Relaxed structures from a DFT study of these cases:
- the reaction Hf* + 4 F* → HfF4(g) at the added Hf atom (originally bonded to 6 F) on HfF4(100) with one added HfF4 unit
- the reaction Hf* + F* + Hhfac(g) → Hf(hfac)* + HF(g) at the added Hf atom (originally bonded to 6 F) on HfF4(100) with one added HfF4 unit
- the reaction Hf(hfac)* + 3 F* → HfF3(hfac)(g) at the added Hf atom (originally bonded to 6 F) on HfF4(100) with one added HfF4 unit
- the reaction Hf* + 4 F* + Hhfac(g) → HfF3(hfac)(g) + HF(g) at the added Hf atom (originally bonded to 6 F) on HfF4(100) with one added HfF4 unit
- the etch reaction HfF4(s) + Hhfac(g) → HfF3(hfac)(g) + HF(g) of bulk HfF4 (C2/c)
- the added Hf atom (originally bonded to 6 F) carrying 1 hfac (the surface has 1 F fewer) on HfF4(100) with one added HfF4 unit

They can include metastable forms and reference structures, such as a clean host or a free molecule. Learned potentials proposed many of the starting structures, and made any amorphous part.

A slab (C5F137HHf33O2), relaxed in r2SCAN+rVV10 with the first 54 atoms held:
178
Lattice="12.5099 0 0 -3.1301 12.1119 0 0 0 35" pbc="T T F"
F 6.862 3.337 6
F -0.847 4.198 6.009
F -0.958 9.393 6
F 3.844 10.254 6.009
F 12.185 1.041 6.611
F 3.534 3.062 6.595
F 4.365 7.097 6.611
F 8.224 9.118 6.595
F 9.27 5.714 6.898
F 1.45 11.769 6.898
F 7.005 0.626 7.086
F -0.815 6.682 7.086
F 9.272 3.13 7.294
F 1.452 9.186 7.294
Hf 7.364 2.529 7.61
Hf 10.753 4.718 7.566
Hf -0.456 8.585 7.61
Hf 2.933 10.774 7.566
F 1.586 2.205 8.095
F 6.276 8.261 8.095
F 4.196 5.037 8.199
F 8.885 11.093 8.199
F 5.468 2.561 8.308
F 10.158 8.617 8.308
F 11.482 2.902 8.389
F 3.661 8.958 8.389
Hf -0.117 1.059 8.47
Hf 3.429 3.119 8.461
Hf 4.573 7.115 8.47
Hf 8.118 9.175 8.461
F 7.421 4.031 8.985
F -0.319 5.206 9.028
F -0.399 10.087 8.985
F 4.371 11.262 9.028
F 1.973 4.347 9.243
F 6.662 10.404 9.243
F 10.512 0.708 9.254
F 3.602 1.217 9.28
F 8.157 1.512 9.276
F 6.129 6.044 9.302
F 2.691 6.764 9.254
F 8.292 7.274 9.28
F 0.337 7.568 9.277
F -1.691 12.1 9.302
F 9.638 5.04 9.384
F 1.818 11.096 9.384
F 0.243 1.979 10.409
F 4.248 3.604 10.396
Hf 7.881 5.522 10.368
Hf 1.084 5.927 10.354
F 4.932 8.034 10.409
F 8.938 9.661 10.396
Hf 0.06 11.578 10.368
Hf 5.774 11.983 10.354
F 7.176 0.338 11.424
F 6.292 4.59 11.422
F 2.772 5.388 11.431
F -0.67 6.379 11.398
F 0.839 9.926 11.397
F 5.281 10.256 11.449
F -1.527 10.654 11.407
F 7.444 11.443 11.424
F 4.661 0.401 11.496
F 2.285 0.931 11.51
F 9.453 1.521 11.516
F 8.69 3.912 11.459
F 0.612 4.201 11.473
F 9.348 6.42 11.534
F 6.977 6.972 11.519
F 1.631 7.55 11.531
F -0.023 0.391 12.294
Hf 0.914 2.268 12.337
Hf 4.388 4.419 12.319
F 4.699 6.431 12.333
Hf 5.609 8.327 12.331
F 7.472 9.132 12.345
Hf 9.07 10.482 12.297
F 2.798 3.074 12.392
F 5.199 2.571 12.74
F 3.617 8.589 12.727
F 9.854 8.624 12.734
F 11.436 2.585 12.776
F 2.578 10.797 12.904
Hf 5.972 0.696 13.121
Hf 9.422 2.865 13.131
Hf 10.66 6.78 13.138
F -0.266 8.155 13.1
Hf 1.623 8.947 13.075
F 7.566 2.046 13.154
F 10.341 4.761 13.177
F -0.109 5.777 13.798
F 8.033 4.239 13.921
F 5.599 9.678 13.928
F 0.344 10.321 13.89
F -2.126 10.829 13.875
F 4.063 0.532 13.972
F 9.733 0.924 13.99
F 1.565 1.163 13.986
F 0.97 3.57 14
F 5.649 4.766 13.951
F 3.145 4.924 14.019
F 8.705 6.616 14.02
F 6.287 7.277 14.035
F 7.89 10.923 13.977
F 4.435 11.809 14.025
F 1.9 7.157 14.119
F 2.52 9.471 14.977
Hf -0.671 11.705 15.047
F 6.107 1.404 15.095
F 9.991 3.121 15.084
Hf 1.391 5.302 15.067
Hf 7.158 5.689 15.081
F -1.693 7.408 15.063
Hf 6.163 11.302 15.102
F -1.002 9.816 15.877
F -0.301 4.363 16.017
F 6.723 3.85 16.149
F 7.003 9.681 16.06
F 8.399 0.761 16.219
F 2.816 1.309 16.151
F 8.825 5.138 16.188
F 5.404 6.029 16.176
F 0.419 6.671 16.192
F 4.55 10.448 16.215
F 1.06 11.321 16.185
F -2.294 11.942 16.292
F 2.142 3.865 16.414
F 2.812 6.27 16.357
F 7.554 7.223 16.438
F 7.583 12.066 16.404
F 1.104 8.817 16.881
Hf 2.599 10.189 16.898
Hf 6.944 1.982 16.983
Hf 10.429 4.087 16.992
F 11.337 2.208 17.095
F 4.904 2.353 17.095
Hf -0.891 8.054 17.104
F 10.747 6.098 17.276
F 9.634 8.466 17.295
F 6.26 0.011 17.393
F 8.734 2.923 17.413
F 3.602 8.495 17.552
Hf 3.027 2.61 17.804
Hf 4.182 6.527 17.817
Hf 12.106 0.453 17.904
F 4.093 4.513 17.94
Hf 7.578 8.728 17.914
F 1.087 1.948 17.98
F 8.543 10.552 18.151
F -0.794 9.823 18.323
F 5.948 7.233 18.378
F 6.094 9.772 18.524
F 3.509 0.773 18.59
F 1.677 10.418 18.686
F 10.686 4.03 18.848
F -0.215 7.425 18.75
F 6.732 2.143 18.856
F -1.995 11.826 19.084
F 11.027 0.811 19.391
F 3.32 6.537 19.479
F 8.231 8.018 19.53
F 2.774 3.128 19.608
Hf -0.095 11.141 19.768
F 7.385 0.088 20.811
O 1.676 11.696 20.772
F -0.462 9.828 21.05
O 2.365 0.511 21.117
C 5.16 0.61 21.423
C 2.943 1.449 21.735
F 0.874 2.597 21.733
C 6.655 0.654 21.768
C 4.317 1.607 21.888
F 7.077 1.908 21.951
C 1.989 2.43 22.432
H 4.712 2.457 22.42
F 2.566 3.62 22.622
F 3.727 12.085 22.908
F 1.664 1.927 23.636

A slab (C5F137HHf33O2), relaxed in r2SCAN+rVV10 with the first 54 atoms held:
178
Lattice="12.5099 0 0 -3.1301 12.1119 0 0 0 35" pbc="T T F"
F 6.862 3.337 6
F -0.847 4.198 6.009
F -0.958 9.393 6
F 3.844 10.254 6.009
F 12.185 1.041 6.611
F 3.534 3.062 6.595
F 4.365 7.097 6.611
F 8.224 9.118 6.595
F 9.27 5.714 6.898
F 1.45 11.769 6.898
F 7.005 0.626 7.086
F -0.815 6.682 7.086
F 9.272 3.13 7.294
F 1.452 9.186 7.294
Hf 7.364 2.529 7.61
Hf 10.753 4.718 7.566
Hf -0.456 8.585 7.61
Hf 2.933 10.774 7.566
F 1.586 2.205 8.095
F 6.276 8.261 8.095
F 4.196 5.037 8.199
F 8.885 11.093 8.199
F 5.468 2.561 8.308
F 10.158 8.617 8.308
F 11.482 2.902 8.389
F 3.661 8.958 8.389
Hf -0.117 1.059 8.47
Hf 3.429 3.119 8.461
Hf 4.573 7.115 8.47
Hf 8.118 9.175 8.461
F 7.421 4.031 8.985
F -0.319 5.206 9.028
F -0.399 10.087 8.985
F 4.371 11.262 9.028
F 1.973 4.347 9.243
F 6.662 10.404 9.243
F 10.512 0.708 9.254
F 3.602 1.217 9.28
F 8.157 1.512 9.276
F 6.129 6.044 9.302
F 2.691 6.764 9.254
F 8.292 7.274 9.28
F 0.337 7.568 9.277
F -1.691 12.1 9.302
F 9.638 5.04 9.384
F 1.818 11.096 9.384
F 0.243 1.979 10.409
F 4.248 3.604 10.396
Hf 7.881 5.522 10.368
Hf 1.084 5.927 10.354
F 4.932 8.034 10.409
F 8.938 9.661 10.396
Hf 0.06 11.578 10.368
Hf 5.774 11.983 10.354
F 7.175 0.333 11.428
F 6.287 4.594 11.422
F 2.774 5.393 11.432
F -0.669 6.359 11.404
F 0.834 9.949 11.432
F 5.285 10.258 11.447
F -1.531 10.655 11.398
F 7.45 11.45 11.423
F 4.671 0.405 11.486
F 2.288 0.93 11.51
F 9.447 1.524 11.51
F 8.678 3.907 11.452
F 0.618 4.2 11.475
F 9.342 6.421 11.543
F 6.975 6.974 11.515
F 1.635 7.559 11.518
F -0.014 0.389 12.31
Hf 0.915 2.267 12.338
Hf 4.385 4.421 12.32
F 4.694 6.437 12.348
Hf 5.61 8.327 12.327
F 7.472 9.136 12.343
Hf 9.075 10.481 12.297
F 2.794 3.078 12.387
F 5.188 2.572 12.747
F 3.616 8.604 12.71
F 9.852 8.621 12.725
F 11.435 2.585 12.762
F 2.547 10.799 12.955
Hf 5.962 0.697 13.119
Hf 9.421 2.868 13.122
F 10.339 4.76 13.149
Hf 10.664 6.784 13.146
F -0.261 8.138 13.057
Hf 1.625 8.932 13.093
F 7.561 2.05 13.164
F -0.141 5.772 13.849
F 4.027 0.502 13.941
F 8.037 4.247 13.921
F 5.652 4.769 13.948
F 5.597 9.669 13.924
F -2.099 10.808 13.869
F 9.743 0.931 13.975
F 1.583 1.181 13.99
F 0.96 3.574 14.003
F 3.151 4.903 14.029
F 6.314 7.276 14.026
F 0.336 10.236 13.995
F 7.899 10.927 13.977
F 4.441 11.808 13.995
F 8.742 6.612 14.059
F 1.905 7.119 14.092
F 2.542 9.404 14.996
F 6.063 1.39 15.086
F 10.017 3.145 15.066
Hf 1.4 5.284 15.085
Hf 7.152 5.688 15.083
F -1.661 7.519 15.057
Hf 6.156 11.306 15.081
Hf -0.675 11.71 15.059
F 7.01 9.686 16.044
F 6.691 3.845 16.139
F -0.264 4.361 16.069
F -1.04 9.931 16.053
F 1.117 11.331 16.148
F 8.378 0.787 16.154
F 2.818 1.245 16.233
F 8.789 5.121 16.21
F 5.403 6.043 16.17
F 0.434 6.697 16.166
F 4.561 10.453 16.199
F -2.399 12.041 16.167
F 2.182 3.834 16.419
F 2.81 6.253 16.373
F 7.563 7.231 16.435
F 7.519 12.084 16.414
F 1.092 8.846 16.919
Hf 2.616 10.197 16.901
Hf 6.94 1.983 16.974
Hf 10.422 4.094 16.98
F 11.322 2.224 17.089
F 4.898 2.317 17.149
Hf -0.88 8.037 17.12
F 10.726 6.11 17.194
F 6.302 0.016 17.38
F 8.744 2.913 17.383
F 9.649 8.463 17.354
F 3.608 8.486 17.544
Hf 4.187 6.52 17.83
Hf 12.092 0.466 17.852
Hf 3.025 2.596 17.865
Hf 7.562 8.735 17.902
F 1.074 1.979 17.996
F 4.101 4.508 17.953
F 8.497 10.568 18.127
F 5.963 7.213 18.382
F -0.722 9.673 18.504
F 6.054 9.757 18.493
F 3.521 0.728 18.698
F -0.186 7.274 18.706
F 1.735 10.514 18.685
F 6.797 2.136 18.847
F 10.66 4.075 18.84
F -1.987 11.796 18.886
F 11.12 0.826 19.423
F 3.331 6.553 19.493
F 2.8 3.133 19.648
F 8.202 8.101 19.559
Hf -0.117 11.127 19.8
O 2.272 0.544 21.033
O -1.466 10.032 20.974
F 0.355 2.694 21.099
F 1.147 10.801 21.155
C 1.226 0.624 21.744
C -2.382 10.375 21.772
F 9.723 8.047 21.98
C -2.71 11.678 22.135
C 0.864 2.055 22.16
F 8.026 9.388 22.183
C 9.334 9.229 22.423
F 1.94 2.712 22.581
H 8.954 11.855 22.781
F -0.053 2.07 23.134
F 9.514 9.268 23.755

A slab (C5F137HHf33O2), relaxed in r2SCAN+rVV10 with the first 54 atoms held:
178
Lattice="12.5099 0 0 -3.1301 12.1119 0 0 0 35" pbc="T T F"
F 6.862 3.337 6
F -0.847 4.198 6.009
F -0.958 9.393 6
F 3.844 10.254 6.009
F 12.185 1.041 6.611
F 3.534 3.062 6.595
F 4.365 7.097 6.611
F 8.224 9.118 6.595
F 9.27 5.714 6.898
F 1.45 11.769 6.898
F 7.005 0.626 7.086
F -0.815 6.682 7.086
F 9.272 3.13 7.294
F 1.452 9.186 7.294
Hf 7.364 2.529 7.61
Hf 10.753 4.718 7.566
Hf -0.456 8.585 7.61
Hf 2.933 10.774 7.566
F 1.586 2.205 8.095
F 6.276 8.261 8.095
F 4.196 5.037 8.199
F 8.885 11.093 8.199
F 5.468 2.561 8.308
F 10.158 8.617 8.308
F 11.482 2.902 8.389
F 3.661 8.958 8.389
Hf -0.117 1.059 8.47
Hf 3.429 3.119 8.461
Hf 4.573 7.115 8.47
Hf 8.118 9.175 8.461
F 7.421 4.031 8.985
F -0.319 5.206 9.028
F -0.399 10.087 8.985
F 4.371 11.262 9.028
F 1.973 4.347 9.243
F 6.662 10.404 9.243
F 10.512 0.708 9.254
F 3.602 1.217 9.28
F 8.157 1.512 9.276
F 6.129 6.044 9.302
F 2.691 6.764 9.254
F 8.292 7.274 9.28
F 0.337 7.568 9.277
F -1.691 12.1 9.302
F 9.638 5.04 9.384
F 1.818 11.096 9.384
F 0.243 1.979 10.409
F 4.248 3.604 10.396
Hf 7.881 5.522 10.368
Hf 1.084 5.927 10.354
F 4.932 8.034 10.409
F 8.938 9.661 10.396
Hf 0.06 11.578 10.368
Hf 5.774 11.983 10.354
F 7.153 0.303 11.403
F 6.275 4.61 11.403
F 2.776 5.4 11.426
F -0.665 6.385 11.412
F 0.873 9.953 11.424
F -1.53 10.658 11.422
F 7.468 11.453 11.417
F 4.671 0.376 11.503
F 2.29 0.926 11.522
F 9.446 1.504 11.531
F 8.641 3.917 11.473
F 0.604 4.209 11.46
F 9.355 6.467 11.481
F 6.973 6.979 11.519
F 1.603 7.561 11.521
F 5.303 10.257 11.452
F -0.001 0.392 12.342
Hf 0.914 2.27 12.325
Hf 4.39 4.429 12.309
Hf 5.601 8.33 12.341
Hf 9.068 10.486 12.322
F 2.78 3.088 12.367
F 4.683 6.45 12.367
F 7.476 9.135 12.375
F 5.183 2.582 12.709
F 11.43 2.574 12.708
F 3.594 8.636 12.708
F 9.87 8.629 12.729
F 10.314 4.753 13.029
Hf 5.973 0.72 13.11
F 7.552 2.079 13.062
Hf 9.437 2.862 13.137
Hf 10.635 6.763 13.093
Hf 1.604 8.939 13.122
F 2.532 10.821 13.116
F -0.256 8.103 13.178
F 0.222 10.347 13.815
F 4.02 0.638 13.939
F 0.898 3.606 13.945
F 5.725 4.755 13.911
F -0.247 5.737 13.916
F 5.567 9.67 13.94
F -2.161 10.826 13.939
F 4.514 11.874 13.916
F 1.59 1.231 14.036
F 3.199 4.869 14.013
F 8.686 6.543 13.952
F 1.941 6.983 13.969
F 6.313 7.279 14.029
F 7.827 10.959 13.986
F 9.734 1.019 14.091
F 8.099 4.137 14.082
F 6.13 1.466 15.05
F 10.253 3.256 15.028
Hf 1.409 5.284 15.023
F -1.803 7.45 15.032
Hf -0.618 11.765 15.032
Hf 7.161 5.682 15.093
F 2.213 9.206 15.056
Hf 6.097 11.311 15.116
F 1.213 11.305 15.927
F 0.457 6.855 16.036
F 2.311 3.635 16.057
F 5.346 6.06 16.092
F 6.873 9.689 16.11
F -0.915 9.93 16.083
F 4.37 10.522 16.096
F 8.347 0.74 16.238
F 6.72 3.945 16.233
F -0.107 4.417 16.228
F 8.932 5.219 16.204
F -2.347 11.992 16.184
F 2.89 1.134 16.413
F 7.524 7.21 16.417
F 2.677 6 16.501
F 7.529 12.062 16.454
Hf -0.961 8.061 16.924
Hf 6.909 2.008 16.989
Hf 10.481 4.097 16.983
F 3.65 8.308 16.978
F 9.563 8.554 17.003
F 11.366 2.209 17.132
F 4.883 2.41 17.09
Hf 2.54 10.196 17.065
F 8.781 2.92 17.246
F 1.026 8.814 17.317
F 6.18 0.111 17.413
F 10.916 6.136 17.356
Hf 12.143 0.42 17.843
Hf 2.972 2.802 17.763
Hf 4.191 6.563 17.77
Hf 7.599 8.722 17.892
F 1.136 1.849 18.005
F 4.263 4.544 18.032
F 8.611 10.535 18.136
F 5.958 7.268 18.347
F 0.919 11.048 18.391
F 6.218 9.784 18.664
F -1.023 8.359 18.786
F 3.231 9.954 18.819
F 6.822 2.255 18.852
F 2.014 4.022 18.859
F 10.567 4.047 18.854
F -1.79 11.661 18.889
F 3.529 1.478 19.209
F 3.3 6.821 19.407
F 8.394 7.891 19.384
F 11.317 0.772 19.489
Hf -0.099 11.713 20.047
F 0.356 6.692 20.616
F 4.417 11.584 20.8
O -0.367 9.881 20.901
O 1.767 11.479 20.931
C 0.47 8.968 21.213
C 2.401 10.415 21.209
C 1.835 9.147 21.339
F 4.582 9.491 21.346
F 2.262 0.618 21.435
F -1.435 7.579 21.468
C -0.115 7.575 21.505
C 3.889 10.614 21.531
H 2.464 8.305 21.582
F 0.281 7.175 22.726
F 3.987 10.958 22.829

A slab (C5F137HHf33O2), relaxed in r2SCAN+rVV10 with the first 54 atoms held:
178
Lattice="12.5099 0 0 -3.1301 12.1119 0 0 0 35" pbc="T T F"
F 6.862 3.337 6
F -0.847 4.198 6.009
F -0.958 9.393 6
F 3.844 10.254 6.009
F 12.185 1.041 6.611
F 3.534 3.062 6.595
F 4.365 7.097 6.611
F 8.224 9.118 6.595
F 9.27 5.714 6.898
F 1.45 11.769 6.898
F 7.005 0.626 7.086
F -0.815 6.682 7.086
F 9.272 3.13 7.294
F 1.452 9.186 7.294
Hf 7.364 2.529 7.61
Hf 10.753 4.718 7.566
Hf -0.456 8.585 7.61
Hf 2.933 10.774 7.566
F 1.586 2.205 8.095
F 6.276 8.261 8.095
F 4.196 5.037 8.199
F 8.885 11.093 8.199
F 5.468 2.561 8.308
F 10.158 8.617 8.308
F 11.482 2.902 8.389
F 3.661 8.958 8.389
Hf -0.117 1.059 8.47
Hf 3.429 3.119 8.461
Hf 4.573 7.115 8.47
Hf 8.118 9.175 8.461
F 7.421 4.031 8.985
F -0.319 5.206 9.028
F -0.399 10.087 8.985
F 4.371 11.262 9.028
F 1.973 4.347 9.243
F 6.662 10.404 9.243
F 10.512 0.708 9.254
F 3.602 1.217 9.28
F 8.157 1.512 9.276
F 6.129 6.044 9.302
F 2.691 6.764 9.254
F 8.292 7.274 9.28
F 0.337 7.568 9.277
F -1.691 12.1 9.302
F 9.638 5.04 9.384
F 1.818 11.096 9.384
F 0.243 1.979 10.409
F 4.248 3.604 10.396
Hf 7.881 5.522 10.368
Hf 1.084 5.927 10.354
F 4.932 8.034 10.409
F 8.938 9.661 10.396
Hf 0.06 11.578 10.368
Hf 5.774 11.983 10.354
F 7.177 0.336 11.431
F 6.288 4.592 11.422
F 2.773 5.392 11.433
F -0.67 6.361 11.402
F 0.833 9.947 11.429
F 5.284 10.257 11.446
F -1.531 10.654 11.399
F 7.449 11.448 11.424
F 4.671 0.405 11.486
F 2.287 0.93 11.51
F 9.447 1.523 11.512
F 8.68 3.907 11.451
F 0.617 4.199 11.474
F 9.342 6.421 11.542
F 6.975 6.972 11.518
F 1.634 7.559 11.516
F -0.016 0.389 12.305
Hf 0.914 2.267 12.337
Hf 4.386 4.42 12.32
F 4.695 6.436 12.345
Hf 5.61 8.327 12.329
F 7.472 9.134 12.343
Hf 9.075 10.481 12.297
F 2.795 3.076 12.386
F 5.191 2.571 12.749
F 3.616 8.602 12.707
F 9.852 8.622 12.727
F 11.435 2.585 12.764
F 2.551 10.799 12.947
Hf 5.964 0.696 13.123
Hf 9.42 2.869 13.122
Hf 10.662 6.783 13.144
F -0.263 8.14 13.057
Hf 1.624 8.933 13.086
F 7.561 2.05 13.172
F 10.339 4.76 13.151
F -0.137 5.772 13.84
F 4.028 0.501 13.939
F 8.037 4.254 13.912
F 5.65 4.77 13.949
F 5.6 9.673 13.924
F -2.099 10.812 13.87
F 9.746 0.928 13.977
F 1.576 1.177 13.989
F 0.963 3.573 14
F 3.151 4.904 14.026
F 6.303 7.275 14.034
F 0.339 10.239 13.995
F 7.903 10.923 13.979
F 4.44 11.809 14.005
F 8.737 6.618 14.057
F 1.903 7.121 14.089
F 2.549 9.404 14.979
F 6.062 1.383 15.094
F 10.007 3.142 15.066
Hf 1.398 5.286 15.08
Hf 7.154 5.687 15.085
F -1.66 7.506 15.056
Hf 6.165 11.307 15.087
Hf -0.676 11.714 15.06
F 7.008 9.681 16.05
F -1.045 9.926 16.042
F 6.706 3.835 16.128
F -0.269 4.358 16.055
F 8.387 0.784 16.169
F 2.827 1.275 16.202
F 8.799 5.125 16.205
F 5.403 6.012 16.192
F 0.435 6.691 16.168
F 4.568 10.458 16.202
F 1.108 11.339 16.155
F -2.372 12.037 16.2
F 2.18 3.848 16.422
F 2.815 6.258 16.363
F 7.549 7.226 16.44
F 7.54 12.068 16.418
F 1.072 8.859 16.889
Hf 2.62 10.197 16.877
Hf 6.943 1.981 16.98
Hf 10.427 4.086 16.981
F 11.321 2.213 17.074
Hf -0.884 8.041 17.113
F 4.899 2.344 17.154
F 10.737 6.104 17.209
F 9.64 8.445 17.327
F 6.293 0.015 17.386
F 8.744 2.916 17.391
F 3.613 8.485 17.51
Hf 4.179 6.525 17.828
Hf 12.097 0.464 17.88
Hf 3.018 2.592 17.855
Hf 7.575 8.736 17.907
F 1.063 1.994 17.977
F 4.052 4.52 18.012
F 8.547 10.555 18.129
F 5.945 7.234 18.38
F -0.819 9.699 18.517
F 6.086 9.776 18.518
F 3.478 0.7 18.638
F -0.167 7.304 18.697
F 1.782 10.424 18.674
F 6.784 2.154 18.849
F 10.686 4.058 18.837
F -1.972 11.857 18.973
F 11.02 0.817 19.374
F 3.317 6.637 19.494
F 8.209 8.042 19.541
F 2.802 3.027 19.671
Hf -0.102 11.123 19.793
F 4.595 12.053 20.465
O 0.483 9.41 20.84
O 1.613 11.879 20.77
F 0.969 6.819 21.289
C 2.575 11.283 21.333
F -1.058 11.575 21.341
C 1.531 9.11 21.481
C 6.952 0.038 21.562
C 2.621 9.942 21.703
F 6.635 1.31 21.753
C 1.507 7.708 22.11
H 3.485 9.564 22.225
F 2.736 7.302 22.448
F 4.537 11.722 22.608
F 0.764 7.763 23.228

A molecule (C5F9HHfO2), relaxed in r2SCAN+rVV10:
18
C5F9HHfO2
Hf 2.354 0.885 0.519
F 2.427 1.401 2.331
F 3.611 -0.447 0.068
F 3.129 2.404 -0.309
O 0.955 -0.683 1.08
C -0.205 -1.013 0.731
C -0.764 -2.241 1.466
F 0.049 -3.285 1.289
F -1.983 -2.577 1.027
F -0.845 -1.983 2.774
C -0.983 -0.363 -0.23
C -0.471 0.747 -0.877
C -1.308 1.479 -1.934
F -2.505 0.908 -2.108
F -1.498 2.748 -1.562
F -0.666 1.472 -3.105
O 0.674 1.269 -0.695
H -1.972 -0.72 -0.464
